Relaxed structures from a DFT study of interstitial N at the coincidence interface of RuAl(110) with Ti-terminated TiN(111)

They can include metastable forms and reference structures, such as a clean host or a free molecule. Learned potentials proposed many of the starting structures, and made any amorphous part.

A periodic cell (Al78N64Ru78Ti84), relaxed in r2SCAN with the first 68 atoms held:
304
Lattice="-2.9827 8.4365 0 -17.8964 -4.2182 0 0.049 0.2962 22.4024" pbc="T T T"
N -12.57 -0.913 18.349
N -15.535 -0.338 18.343
N -14.607 4.693 18.337
N -14.542 -3.151 18.364
N -17.485 -2.55 18.403
N -9.612 -1.518 18.416
N -18.515 0.248 18.357
N -7.617 0.705 18.439
N -10.617 1.309 18.4
N -13.598 1.882 18.378
N -16.556 2.457 18.387
N -19.497 3.048 18.406
N -8.658 3.514 18.415
N -11.647 4.104 18.364
N -3.623 5.074 18.389
N -6.622 5.694 18.447
N -4.571 7.875 18.431
N -4.587 0.071 18.464
N -2.596 2.283 18.455
N -5.631 2.909 18.454
N -9.627 6.313 18.472
Ti -12.896 -2.577 19.523
Ti -15.791 -1.997 19.533
Ti -11.995 2.434 19.497
Ti -0.883 2.808 19.515
Ti -14.958 3.036 19.514
Ti -12.997 5.222 19.54
Ti -4.922 6.165 19.546
Ti -7.98 -0.923 19.558
Ti -10.929 -0.317 19.562
Ti -13.887 0.222 19.587
Ti -2.849 0.608 19.623
Ti -16.855 0.752 19.596
Ti -5.904 1.201 19.615
Ti -8.972 1.828 19.593
Ti -3.946 3.429 19.582
Ti -17.883 3.623 19.553
Ti -7.011 4.033 19.61
Ti -10.038 4.619 19.611
Ti -1.94 5.539 19.564
Ti -7.95 6.827 19.589
Ti -2.895 8.449 19.572
Ru -15.34 4.634 21.64
Ru -18.453 4.808 21.649
Ru -12.335 0.42 21.672
Ru -9.36 0.365 21.673
Ru -15.378 0.53 21.69
Ru -18.414 0.641 21.697
Ru -0.652 0.641 21.748
Ru -12.19 4.625 21.726
Ru -3.452 4.836 21.716
Ru -6.486 0.363 21.788
Ru -9.165 4.659 21.817
Ru -6.302 4.822 21.774
Al -10.859 -1.746 21.929
Al -13.932 -1.593 21.899
Al -17.003 -1.483 21.92
Ru -3.638 0.549 21.852
Al -13.752 2.548 21.922
Al -10.732 2.527 21.921
Al -16.845 2.63 21.941
Al -7.798 2.546 21.99
Al -4.996 2.647 22.024
Al -2.088 2.718 21.974
Al -19.919 2.755 21.967
Al -10.791 6.669 22.092
Al -4.99 6.977 22.1
Al -7.888 6.814 22.215
Al -16.953 -3.95 1.527
Ru -15.445 -1.878 1.531
Ru -12.421 -1.933 1.523
Al -16.933 0.247 1.505
Al -13.906 0.189 1.49
Al -10.904 0.158 1.507
Ru -15.394 2.309 1.536
Al -16.913 4.436 1.482
Al -13.884 4.381 1.499
Al -2.03 4.486 1.541
Ru -9.426 -1.961 1.6
Ru -18.443 -1.839 1.585
Al -7.955 0.176 1.599
Al -2.046 0.271 1.618
Ru -12.38 2.273 1.552
Ru -9.412 2.28 1.598
Ru -6.461 2.314 1.644
Ru -18.423 2.363 1.555
Ru -3.51 2.358 1.631
Al -10.881 4.367 1.596
Al -4.965 4.455 1.622
Ru -3.508 6.601 1.633
Al -5.016 0.221 1.673
Al -7.9 4.407 1.662
Ru -9.44 6.495 1.733
Ru -6.46 6.568 1.736
Al -13.916 -1.902 3.639
Ru -18.416 0.225 3.642
Ru -15.417 0.209 3.603
Ru -12.413 0.196 3.61
Al -16.907 2.323 3.647
Al -13.907 2.307 3.65
Ru -18.398 4.441 3.62
Ru -15.404 4.42 3.609
Al -16.916 -1.888 3.674
Al -10.93 -1.912 3.678
Ru -9.437 0.196 3.671
Ru -6.473 0.206 3.742
Ru -3.493 0.226 3.745
Ru -0.508 0.233 3.682
Al -19.891 2.339 3.707
Al -10.92 2.308 3.702
Al -2.008 2.333 3.74
Ru -12.423 4.408 3.66
Ru -9.437 4.416 3.731
Ru -3.482 4.447 3.708
Al -7.949 2.316 3.759
Al -4.977 2.329 3.777
Ru -6.452 4.434 3.752
Al -10.95 6.526 3.777
Al -7.954 6.54 3.833
Al -4.966 6.552 3.798
Ru -15.398 -1.912 5.749
Al -16.916 0.197 5.707
Al -13.919 0.209 5.671
Al -10.922 0.227 5.728
Ru -15.415 2.315 5.744
Al -16.89 4.423 5.712
Al -13.922 4.436 5.742
Ru -18.387 -1.917 5.813
Ru -12.414 -1.89 5.758
Ru -9.452 -1.88 5.834
Al -7.958 0.229 5.825
Al -1.982 0.21 5.82
Ru -18.389 2.307 5.773
Ru -12.435 2.336 5.774
Ru -9.449 2.345 5.843
Al -19.87 4.421 5.755
Al -10.954 4.444 5.803
Al -1.986 4.412 5.795
Ru -3.467 6.531 5.843
Al -4.977 0.219 5.86
Ru -6.467 2.334 5.892
Ru -3.482 2.317 5.88
Al -7.964 4.444 5.852
Al -4.961 4.43 5.855
Ru -6.46 6.543 5.899
Ru -9.461 6.556 5.895
Al -13.871 -1.9 7.827
Ru -15.404 0.18 7.77
Ru -12.43 0.259 7.774
Al -16.895 2.294 7.844
Al -13.975 2.345 7.842
Ru -18.348 4.399 7.848
Al -16.851 -1.94 7.868
Al -10.934 -1.858 7.907
Ru -18.367 0.164 7.886
Ru -0.454 0.165 7.911
Ru -9.463 0.278 7.905
Al -19.847 2.281 7.894
Al -10.991 2.387 7.909
Ru -15.41 4.442 7.853
Ru -12.462 4.473 7.907
Ru -3.453 0.199 7.965
Ru -6.47 0.252 7.982
Al -4.961 2.324 8.022
Al -1.949 2.279 7.969
Al -7.99 2.373 8.005
Ru -6.484 4.446 7.968
Ru -3.459 4.41 7.966
Ru -9.493 4.481 7.954
Al -4.946 6.513 7.989
Al -10.968 6.596 8
Al -7.967 6.566 8.017
Al -13.927 0.241 9.694
Al -16.809 0.027 9.817
Al -11.029 0.38 9.817
Al -19.73 4.48 9.84
Al -16.817 4.398 9.877
Al -14.029 4.497 9.915
Al -1.861 0.106 9.968
Al -4.911 0.199 10.012
Al -7.986 0.357 9.981
Al -1.917 4.262 9.962
Al -4.991 4.408 9.978
Al -11.098 4.522 9.989
Al -8.076 4.503 9.989
Ru -15.179 -1.944 10.072
Ru -12.351 -1.752 10.125
Ru -18.355 2.169 10.078
Ru -15.553 2.209 10.13
Ru -12.666 2.389 10.095
Ru -18.226 -2.009 10.17
Ru -9.479 -1.753 10.236
Ru -9.64 2.426 10.183
Ru -3.387 6.399 10.18
Ru -6.43 6.515 10.22
Ru -9.485 6.629 10.239
Ru -3.392 2.232 10.269
Ru -6.496 2.412 10.271
N -19.708 3.132 11.206
Ti -12.96 -2.587 12.296
Ti -15.995 -1.954 12.311
Ti -7.925 -1.066 12.35
Ti -13.902 0.233 12.319
Ti -11.804 2.438 12.302
Ti -14.845 3.028 12.298
Ti -17.939 3.637 12.335
Ti -12.873 5.229 12.317
Ti -4.996 6.287 12.336
Ti -7.945 6.829 12.33
Ti -10.879 -0.455 12.354
Ti -3.039 0.613 12.385
Ti -16.921 0.887 12.357
Ti -5.953 1.191 12.388
Ti -8.839 1.831 12.371
Ti -1.045 2.826 12.366
Ti -3.949 3.431 12.367
Ti -6.878 4.016 12.4
Ti -9.845 4.621 12.415
Ti -2 5.716 12.415
Ti -3.007 8.442 12.378
N -12.216 0.744 13.438
N -16.26 -3.651 13.489
N -11.243 -2.082 13.472
N -14.266 -1.448 13.455
N -17.271 -0.816 13.497
N -9.243 0.135 13.494
N -1.37 1.17 13.525
N -15.225 1.367 13.465
N -18.221 1.986 13.526
N -10.192 2.951 13.546
N -13.187 3.541 13.491
N -2.349 3.983 13.537
N -16.224 4.151 13.454
N -5.284 4.591 13.534
N -8.24 5.169 13.535
N -11.223 5.745 13.511
N -6.282 -0.472 13.561
N -4.309 1.763 13.551
N -7.231 2.358 13.573
N -3.326 6.806 13.57
N -6.297 7.388 13.572
Ti -14.574 -3.126 14.657
Ti -17.573 -2.515 14.697
Ti -9.575 -1.545 14.699
Ti -12.579 -0.927 14.668
Ti -15.574 -0.314 14.676
Ti -18.565 0.298 14.713
Ti -7.613 0.674 14.74
Ti -10.569 1.275 14.689
Ti -13.545 1.867 14.652
Ti -2.652 2.303 14.731
Ti -16.539 2.497 14.675
Ti -11.568 4.093 14.722
Ti -14.571 4.701 14.669
Ti -3.647 5.114 14.734
Ti -6.62 5.705 14.729
Ti -9.579 6.294 14.729
Ti -4.642 0.077 14.768
Ti -5.611 2.89 14.757
Ti -19.532 3.117 14.751
Ti -8.575 3.496 14.764
Ti -4.641 7.931 14.762
N -12.907 -2.603 15.908
N -15.884 -2.003 15.923
N -10.923 -0.391 15.932
N -13.902 0.21 15.909
N -16.881 0.811 15.93
N -11.914 2.414 15.93
N -14.897 3.015 15.913
N -17.872 3.626 15.936
N -12.911 5.234 15.933
N -7.935 -0.991 15.978
N -2.972 0.619 15.995
N -5.95 1.221 16.006
N -8.929 1.819 15.976
N -0.978 2.821 15.962
N -3.969 3.427 15.99
N -6.946 4.039 16
N -9.928 4.64 15.979
N -1.973 5.634 15.967
N -4.959 6.248 15.99
N -7.937 6.847 16.005
N -2.968 8.453 15.967
Ti -14.212 -1.462 17.148
Ti -13.267 3.558 17.148
Ti -11.243 -2.057 17.168
Ti -17.203 -0.874 17.174
Ti -6.284 -0.452 17.24
Ti -9.282 0.164 17.213
Ti -12.261 0.76 17.181
Ti -1.29 1.136 17.229
Ti -15.222 1.347 17.188
Ti -18.196 1.921 17.203
Ti -7.273 2.354 17.241
Ti -10.274 2.962 17.189
Ti -2.311 3.941 17.213
Ti -16.232 4.16 17.155
Ti -5.307 4.564 17.239
Ti -19.193 4.76 17.197
Ti -11.269 5.78 17.223
Ti -3.272 6.754 17.219
Ti -4.269 1.751 17.27
Ti -8.298 5.192 17.257
Ti -6.268 7.376 17.25

A periodic cell (Al78N64Ru78Ti84), relaxed in r2SCAN with the first 68 atoms held:
304
Lattice="-2.9827 8.4365 0 -17.8964 -4.2182 0 0.049 0.2962 22.4024" pbc="T T T"
N -12.57 -0.913 18.349
N -15.535 -0.338 18.343
N -14.607 4.693 18.337
N -14.542 -3.151 18.364
N -17.485 -2.55 18.403
N -9.612 -1.518 18.416
N -18.515 0.248 18.357
N -7.617 0.705 18.439
N -10.617 1.309 18.4
N -13.598 1.882 18.378
N -16.556 2.457 18.387
N -19.497 3.048 18.406
N -8.658 3.514 18.415
N -11.647 4.104 18.364
N -3.623 5.074 18.389
N -6.622 5.694 18.447
N -4.571 7.875 18.431
N -4.587 0.071 18.464
N -2.596 2.283 18.455
N -5.631 2.909 18.454
N -9.627 6.313 18.472
Ti -12.896 -2.577 19.523
Ti -15.791 -1.997 19.533
Ti -11.995 2.434 19.497
Ti -0.883 2.808 19.515
Ti -14.958 3.036 19.514
Ti -12.997 5.222 19.54
Ti -4.922 6.165 19.546
Ti -7.98 -0.923 19.558
Ti -10.929 -0.317 19.562
Ti -13.887 0.222 19.587
Ti -2.849 0.608 19.623
Ti -16.855 0.752 19.596
Ti -5.904 1.201 19.615
Ti -8.972 1.828 19.593
Ti -3.946 3.429 19.582
Ti -17.883 3.623 19.553
Ti -7.011 4.033 19.61
Ti -10.038 4.619 19.611
Ti -1.94 5.539 19.564
Ti -7.95 6.827 19.589
Ti -2.895 8.449 19.572
Ru -15.34 4.634 21.64
Ru -18.453 4.808 21.649
Ru -12.335 0.42 21.672
Ru -9.36 0.365 21.673
Ru -15.378 0.53 21.69
Ru -18.414 0.641 21.697
Ru -0.652 0.641 21.748
Ru -12.19 4.625 21.726
Ru -3.452 4.836 21.716
Ru -6.486 0.363 21.788
Ru -9.165 4.659 21.817
Ru -6.302 4.822 21.774
Al -10.859 -1.746 21.929
Al -13.932 -1.593 21.899
Al -17.003 -1.483 21.92
Ru -3.638 0.549 21.852
Al -13.752 2.548 21.922
Al -10.732 2.527 21.921
Al -16.845 2.63 21.941
Al -7.798 2.546 21.99
Al -4.996 2.647 22.024
Al -2.088 2.718 21.974
Al -19.919 2.755 21.967
Al -10.791 6.669 22.092
Al -4.99 6.977 22.1
Al -7.888 6.814 22.215
Al -16.955 -3.947 1.533
Ru -15.448 -1.875 1.532
Ru -12.425 -1.932 1.526
Al -13.908 0.191 1.488
Al -10.908 0.159 1.506
Al -16.936 0.251 1.501
Ru -15.399 2.314 1.539
Al -16.92 4.439 1.489
Al -13.89 4.384 1.505
Al -2.033 4.49 1.537
Ru -9.43 -1.958 1.601
Ru -18.444 -1.836 1.584
Al -7.959 0.178 1.6
Al -2.046 0.274 1.624
Ru -12.385 2.276 1.554
Ru -9.417 2.282 1.599
Ru -6.466 2.316 1.643
Ru -18.427 2.368 1.558
Ru -3.513 2.36 1.63
Al -10.887 4.369 1.598
Al -4.97 4.458 1.616
Ru -3.51 6.606 1.636
Al -5.018 0.223 1.676
Al -7.906 4.409 1.659
Ru -9.442 6.497 1.733
Ru -6.463 6.572 1.738
Al -13.926 -1.897 3.645
Ru -18.421 0.233 3.634
Ru -15.422 0.218 3.597
Ru -12.419 0.202 3.61
Ru -18.408 4.448 3.635
Ru -15.417 4.426 3.62
Al -16.921 -1.881 3.676
Al -10.938 -1.908 3.683
Ru -9.445 0.2 3.672
Ru -6.48 0.21 3.744
Ru -0.51 0.242 3.694
Al -19.898 2.346 3.717
Al -16.919 2.332 3.654
Al -13.916 2.315 3.654
Al -10.926 2.313 3.705
Al -2.013 2.34 3.734
Ru -12.432 4.412 3.664
Ru -9.444 4.42 3.732
Ru -6.463 4.44 3.744
Ru -3.494 4.454 3.696
Ru -3.496 0.232 3.752
Al -7.957 2.32 3.759
Al -4.987 2.332 3.773
Al -10.958 6.53 3.778
Al -7.96 6.547 3.835
Al -4.969 6.562 3.805
Al -16.921 0.212 5.685
Al -13.926 0.218 5.664
Al -10.932 0.232 5.73
Al -16.911 4.434 5.74
Ru -18.397 -1.905 5.811
Ru -15.413 -1.904 5.762
Ru -12.428 -1.885 5.766
Ru -9.463 -1.875 5.837
Al -7.97 0.233 5.826
Al -1.984 0.215 5.839
Ru -18.403 2.319 5.794
Ru -15.429 2.328 5.751
Ru -12.445 2.343 5.776
Ru -9.458 2.351 5.846
Al -19.881 4.428 5.786
Al -13.934 4.444 5.751
Al -4.986 4.438 5.831
Al -1.999 4.427 5.762
Al -10.962 4.45 5.804
Al -4.986 0.225 5.864
Ru -6.479 2.338 5.889
Ru -3.492 2.32 5.867
Al -7.972 4.451 5.853
Ru -3.476 6.542 5.862
Ru -9.47 6.561 5.896
Ru -6.469 6.552 5.904
Al -13.89 -1.901 7.837
Ru -18.387 0.166 7.83
Ru -15.419 0.196 7.752
Ru -12.447 0.264 7.773
Al -13.983 2.357 7.846
Al -16.856 -1.942 7.883
Al -10.948 -1.852 7.912
Ru -9.475 0.284 7.908
Al -19.872 2.293 7.947
Al -16.913 2.31 7.871
Al -11.002 2.392 7.912
Ru -18.375 4.396 7.909
Ru -15.422 4.447 7.87
Ru -3.487 4.409 7.907
Ru -12.471 4.48 7.911
Ru -3.468 0.202 7.977
Ru -0.465 0.19 7.951
Ru -6.485 0.256 7.983
Al -4.977 2.322 8.017
Al -1.977 2.28 7.954
Al -7.998 2.381 8.008
Ru -9.505 4.485 7.955
Ru -6.489 4.454 7.968
Al -4.954 6.531 8.002
Al -10.981 6.602 8.003
Al -7.983 6.569 8.019
Al -13.946 0.249 9.694
Al -16.826 0.1 9.767
Al -11.048 0.383 9.818
Al -2.032 4.306 9.868
Al -16.839 4.419 9.898
Al -14.036 4.512 9.925
Al -1.868 0.114 9.996
Al -4.934 0.203 10.014
Al -7.995 0.366 9.985
Al -19.765 4.374 9.955
Al -4.986 4.432 9.97
Al -11.107 4.527 9.994
Al -8.088 4.506 9.989
Ru -18.253 -1.979 10.114
Ru -15.234 -1.901 10.068
Ru -12.38 -1.747 10.126
Ru -18.382 2.221 10.132
Ru -15.531 2.236 10.128
Ru -12.67 2.396 10.097
Ru -9.497 -1.744 10.241
Ru -9.648 2.427 10.187
Ru -3.419 6.44 10.209
Ru -6.46 6.523 10.224
Ru -9.506 6.632 10.241
Ru -3.401 2.236 10.261
Ru -6.494 2.426 10.274
N -18.436 0.279 11.133
Ti -12.949 -2.587 12.3
Ti -15.979 -2.011 12.317
Ti -13.891 0.232 12.328
Ti -11.797 2.435 12.303
Ti -14.828 3.017 12.31
Ti -17.891 3.648 12.338
Ti -12.863 5.225 12.322
Ti -1.97 5.692 12.331
Ti -4.973 6.298 12.317
Ti -7.948 6.831 12.327
Ti -7.924 -1.065 12.351
Ti -10.871 -0.458 12.354
Ti -3.064 0.613 12.385
Ti -16.951 0.891 12.353
Ti -5.959 1.193 12.391
Ti -8.839 1.832 12.374
Ti -1.047 2.856 12.361
Ti -3.969 3.421 12.372
Ti -6.878 4.017 12.396
Ti -9.841 4.62 12.418
Ti -3.068 8.464 12.409
N -12.207 0.74 13.44
N -11.235 -2.087 13.474
N -14.261 -1.45 13.455
N -17.252 -0.829 13.495
N -9.241 0.134 13.498
N -1.368 1.163 13.516
N -15.194 1.359 13.479
N -18.214 1.982 13.523
N -10.188 2.951 13.549
N -13.176 3.54 13.498
N -2.332 4.002 13.51
N -16.207 4.141 13.46
N -5.283 4.597 13.53
N -19.245 4.76 13.47
N -8.238 5.172 13.535
N -11.218 5.745 13.514
N -3.319 6.793 13.547
N -6.284 -0.471 13.565
N -4.311 1.764 13.555
N -7.23 2.361 13.576
N -6.301 7.389 13.571
Ti -14.584 -3.14 14.65
Ti -17.561 -2.54 14.698
Ti -9.572 -1.546 14.701
Ti -12.571 -0.933 14.672
Ti -15.556 -0.318 14.679
Ti -18.559 0.293 14.734
Ti -7.614 0.674 14.743
Ti -10.565 1.273 14.691
Ti -13.529 1.864 14.657
Ti -2.64 2.28 14.731
Ti -16.521 2.487 14.677
Ti -19.529 3.105 14.698
Ti -11.563 4.093 14.724
Ti -14.565 4.698 14.674
Ti -3.645 5.132 14.724
Ti -6.614 5.707 14.722
Ti -9.575 6.295 14.732
Ti -4.63 7.927 14.746
Ti -4.644 0.083 14.771
Ti -5.607 2.89 14.76
Ti -8.571 3.497 14.766
N -12.904 -2.607 15.908
N -15.882 -2.005 15.923
N -10.919 -0.392 15.934
N -13.897 0.206 15.911
N -16.876 0.807 15.929
N -11.908 2.415 15.936
N -14.892 3.013 15.915
N -17.874 3.621 15.93
N -12.908 5.235 15.936
N -7.933 -0.991 15.98
N -2.971 0.618 15.995
N -5.949 1.223 16.008
N -8.927 1.819 15.978
N -0.976 2.817 15.961
N -3.961 3.429 15.981
N -6.943 4.041 16
N -9.924 4.641 15.981
N -1.971 5.635 15.959
N -4.957 6.243 15.987
N -7.935 6.847 16.005
N -2.964 8.446 15.961
Ti -14.211 -1.468 17.146
Ti -13.265 3.557 17.148
Ti -11.239 -2.057 17.171
Ti -17.203 -0.878 17.17
Ti -6.281 -0.451 17.241
Ti -9.281 0.164 17.214
Ti -12.26 0.759 17.182
Ti -1.291 1.141 17.23
Ti -15.223 1.344 17.188
Ti -18.196 1.921 17.197
Ti -7.271 2.355 17.241
Ti -10.272 2.962 17.19
Ti -2.314 3.94 17.211
Ti -16.229 4.162 17.158
Ti -5.304 4.563 17.237
Ti -19.192 4.758 17.194
Ti -11.267 5.781 17.224
Ti -3.268 6.755 17.211
Ti -6.265 7.376 17.244
Ti -4.268 1.754 17.271
Ti -8.296 5.193 17.259

A periodic cell (Al78N64Ru78Ti84), relaxed in r2SCAN with the first 68 atoms held:
304
Lattice="-2.9827 8.4365 0 -17.8964 -4.2182 0 0.049 0.2962 22.4024" pbc="T T T"
N -12.57 -0.913 18.349
N -15.535 -0.338 18.343
N -14.607 4.693 18.337
N -14.542 -3.151 18.364
N -17.485 -2.55 18.403
N -9.612 -1.518 18.416
N -18.515 0.248 18.357
N -7.617 0.705 18.439
N -10.617 1.309 18.4
N -13.598 1.882 18.378
N -16.556 2.457 18.387
N -19.497 3.048 18.406
N -8.658 3.514 18.415
N -11.647 4.104 18.364
N -3.623 5.074 18.389
N -6.622 5.694 18.447
N -4.571 7.875 18.431
N -4.587 0.071 18.464
N -2.596 2.283 18.455
N -5.631 2.909 18.454
N -9.627 6.313 18.472
Ti -12.896 -2.577 19.523
Ti -15.791 -1.997 19.533
Ti -11.995 2.434 19.497
Ti -0.883 2.808 19.515
Ti -14.958 3.036 19.514
Ti -12.997 5.222 19.54
Ti -4.922 6.165 19.546
Ti -7.98 -0.923 19.558
Ti -10.929 -0.317 19.562
Ti -13.887 0.222 19.587
Ti -2.849 0.608 19.623
Ti -16.855 0.752 19.596
Ti -5.904 1.201 19.615
Ti -8.972 1.828 19.593
Ti -3.946 3.429 19.582
Ti -17.883 3.623 19.553
Ti -7.011 4.033 19.61
Ti -10.038 4.619 19.611
Ti -1.94 5.539 19.564
Ti -7.95 6.827 19.589
Ti -2.895 8.449 19.572
Ru -15.34 4.634 21.64
Ru -18.453 4.808 21.649
Ru -12.335 0.42 21.672
Ru -9.36 0.365 21.673
Ru -15.378 0.53 21.69
Ru -18.414 0.641 21.697
Ru -0.652 0.641 21.748
Ru -12.19 4.625 21.726
Ru -3.452 4.836 21.716
Ru -6.486 0.363 21.788
Ru -9.165 4.659 21.817
Ru -6.302 4.822 21.774
Al -10.859 -1.746 21.929
Al -13.932 -1.593 21.899
Al -17.003 -1.483 21.92
Ru -3.638 0.549 21.852
Al -13.752 2.548 21.922
Al -10.732 2.527 21.921
Al -16.845 2.63 21.941
Al -7.798 2.546 21.99
Al -4.996 2.647 22.024
Al -2.088 2.718 21.974
Al -19.919 2.755 21.967
Al -10.791 6.669 22.092
Al -4.99 6.977 22.1
Al -7.888 6.814 22.215
Al -16.952 -3.95 1.531
Ru -15.447 -1.878 1.531
Ru -12.424 -1.933 1.522
Al -16.934 0.247 1.504
Al -13.908 0.189 1.49
Al -10.907 0.158 1.507
Ru -15.398 2.309 1.538
Al -16.918 4.437 1.484
Al -13.89 4.381 1.498
Al -2.029 4.486 1.54
Ru -9.429 -1.96 1.596
Ru -18.442 -1.839 1.585
Al -7.954 0.176 1.599
Al -2.043 0.271 1.622
Ru -12.383 2.273 1.552
Ru -9.413 2.279 1.596
Ru -6.46 2.313 1.643
Ru -18.424 2.364 1.558
Ru -3.509 2.357 1.631
Al -10.882 4.366 1.592
Al -4.962 4.455 1.617
Ru -3.505 6.603 1.636
Al -5.013 0.22 1.676
Al -7.897 4.406 1.656
Ru -9.438 6.496 1.728
Ru -6.456 6.569 1.734
Al -13.925 -1.9 3.638
Ru -18.416 0.227 3.642
Ru -15.421 0.212 3.603
Ru -12.417 0.2 3.611
Ru -18.401 4.442 3.63
Ru -15.416 4.42 3.61
Al -16.917 -1.887 3.676
Al -10.941 -1.91 3.669
Ru -9.44 0.199 3.67
Ru -6.473 0.209 3.743
Ru -0.505 0.235 3.691
Al -19.89 2.34 3.719
Al -16.916 2.325 3.656
Al -13.917 2.31 3.652
Al -10.923 2.31 3.7
Al -2.005 2.335 3.738
Ru -12.429 4.409 3.651
Ru -9.435 4.418 3.719
Ru -6.447 4.437 3.741
Ru -3.482 4.449 3.704
Ru -3.488 0.229 3.751
Al -7.947 2.317 3.758
Al -4.974 2.329 3.776
Al -10.951 6.527 3.762
Al -7.945 6.543 3.822
Al -4.958 6.556 3.803
Al -16.918 0.2 5.7
Al -13.927 0.215 5.672
Al -10.924 0.231 5.735
Al -16.903 4.425 5.729
Al -13.938 4.437 5.73
Ru -18.387 -1.916 5.817
Ru -15.406 -1.909 5.756
Ru -12.429 -1.887 5.753
Ru -9.461 -1.881 5.803
Al -7.962 0.232 5.828
Al -1.975 0.207 5.831
Ru -18.394 2.306 5.801
Ru -15.43 2.317 5.755
Ru -12.444 2.338 5.767
Ru -9.45 2.347 5.837
Al -19.871 4.421 5.771
Al -10.957 4.445 5.784
Al -7.955 4.442 5.832
Al -4.959 4.43 5.842
Al -1.986 4.416 5.787
Al -4.974 0.22 5.867
Ru -6.461 2.331 5.89
Ru -3.475 2.313 5.876
Ru -6.453 6.545 5.894
Ru -3.459 6.528 5.864
Ru -9.452 6.555 5.866
Al -13.879 -1.907 7.832
Ru -15.423 0.181 7.77
Ru -12.448 0.259 7.774
Al -13.982 2.34 7.842
Al -16.851 -1.956 7.888
Al -10.951 -1.857 7.869
Ru -18.37 0.152 7.872
Ru -0.453 0.156 7.925
Ru -9.466 0.267 7.92
Al -16.913 2.297 7.889
Al -10.991 2.37 7.886
Ru -18.368 4.395 7.878
Ru -15.416 4.436 7.86
Ru -3.454 4.392 7.946
Ru -12.48 4.469 7.875
Ru -9.487 4.474 7.928
Al -10.968 6.584 7.908
Ru -6.465 0.239 7.994
Ru -3.444 0.199 7.973
Al -19.849 2.268 7.968
Al -4.961 2.316 8.019
Al -1.941 2.27 7.976
Al -7.983 2.362 7.993
Ru -6.478 4.443 7.951
Al -4.947 6.509 8
Al -7.963 6.565 7.992
Al -13.947 0.223 9.695
Al -16.839 0.069 9.816
Al -11.055 0.414 9.823
Al -19.743 4.33 9.94
Al -1.909 4.301 9.943
Al -16.827 4.402 9.887
Al -11.093 4.369 9.867
Al -14.026 4.508 9.919
Al -1.848 0.099 9.994
Al -4.901 0.232 10.02
Al -7.973 0.399 10.005
Al -4.99 4.434 9.962
Al -8.066 4.506 9.958
Ru -15.202 -1.943 10.065
Ru -12.331 -1.743 10.117
Ru -9.483 -1.708 10.096
Ru -15.529 2.223 10.14
Ru -12.681 2.389 10.097
Ru -18.195 -2.027 10.164
Ru -18.38 2.213 10.196
Ru -9.609 2.416 10.188
Ru -3.424 6.411 10.213
Ru -6.473 6.528 10.215
Ru -9.508 6.671 10.176
Ru -3.37 2.255 10.261
Ru -6.476 2.434 10.272
N -11.071 5.746 11.173
Ti -12.938 -2.584 12.293
Ti -16.004 -1.991 12.291
Ti -10.869 -0.473 12.35
Ti -13.887 0.223 12.32
Ti -11.803 2.41 12.324
Ti -1.046 2.826 12.339
Ti -14.816 3.02 12.302
Ti -17.887 3.628 12.329
Ti -2.002 5.736 12.347
Ti -4.986 6.305 12.317
Ti -7.936 6.838 12.342
Ti -7.925 -1.088 12.414
Ti -3.063 0.622 12.38
Ti -16.915 0.891 12.366
Ti -5.969 1.194 12.388
Ti -8.844 1.826 12.393
Ti -3.958 3.433 12.357
Ti -6.9 4.028 12.397
Ti -9.907 4.631 12.401
Ti -12.808 5.212 12.361
Ti -3.058 8.467 12.398
N -14.266 -1.456 13.447
N -12.207 0.73 13.441
N -11.224 -2.093 13.477
N -17.266 -0.819 13.482
N -9.249 0.133 13.513
N -1.37 1.171 13.509
N -15.213 1.36 13.464
N -4.318 1.772 13.545
N -18.214 1.982 13.522
N -13.176 3.538 13.505
N -2.342 4.01 13.504
N -16.2 4.147 13.457
N -5.288 4.598 13.518
N -19.24 4.772 13.457
N -8.255 5.182 13.537
N -6.281 -0.471 13.575
N -7.234 2.366 13.575
N -10.196 2.944 13.559
N -3.324 6.808 13.554
N -6.304 7.393 13.567
N -11.233 5.758 13.669
Ti -14.586 -3.136 14.641
Ti -17.565 -2.521 14.685
Ti -9.588 -1.527 14.743
Ti -12.574 -0.937 14.666
Ti -15.571 -0.323 14.667
Ti -18.569 0.301 14.699
Ti -10.572 1.266 14.692
Ti -13.546 1.862 14.659
Ti -2.645 2.299 14.72
Ti -16.532 2.49 14.674
Ti -19.525 3.115 14.704
Ti -11.566 4.082 14.748
Ti -14.562 4.698 14.672
Ti -3.642 5.134 14.713
Ti -6.611 5.712 14.726
Ti -4.635 7.933 14.744
Ti -4.644 0.089 14.768
Ti -7.611 0.678 14.751
Ti -5.612 2.897 14.753
Ti -8.582 3.503 14.757
Ti -9.565 6.294 14.756
N -12.907 -2.607 15.908
N -15.883 -2.005 15.92
N -10.926 -0.391 15.944
N -13.903 0.203 15.908
N -16.88 0.806 15.925
N -11.913 2.408 15.942
N -14.895 3.01 15.916
N -17.874 3.624 15.929
N -12.916 5.232 15.95
N -7.932 -0.985 15.995
N -2.971 0.625 15.992
N -5.948 1.228 16.008
N -8.928 1.822 15.981
N -0.978 2.823 15.953
N -3.965 3.432 15.981
N -6.947 4.042 15.997
N -9.92 4.637 15.993
N -1.972 5.637 15.955
N -4.959 6.249 15.986
N -7.932 6.851 16.01
N -2.965 8.451 15.958
Ti -14.216 -1.467 17.145
Ti -11.246 -2.059 17.18
Ti -17.206 -0.876 17.166
Ti -6.281 -0.446 17.248
Ti -9.279 0.167 17.225
Ti -12.26 0.755 17.18
Ti -1.291 1.141 17.228
Ti -15.223 1.344 17.191
Ti -18.198 1.922 17.197
Ti -7.268 2.357 17.242
Ti -10.27 2.96 17.198
Ti -13.271 3.554 17.159
Ti -2.313 3.941 17.207
Ti -16.232 4.16 17.154
Ti -5.302 4.565 17.237
Ti -19.194 4.759 17.193
Ti -11.268 5.779 17.231
Ti -3.271 6.755 17.211
Ti -6.266 7.378 17.245
Ti -4.268 1.755 17.269
Ti -8.293 5.19 17.263
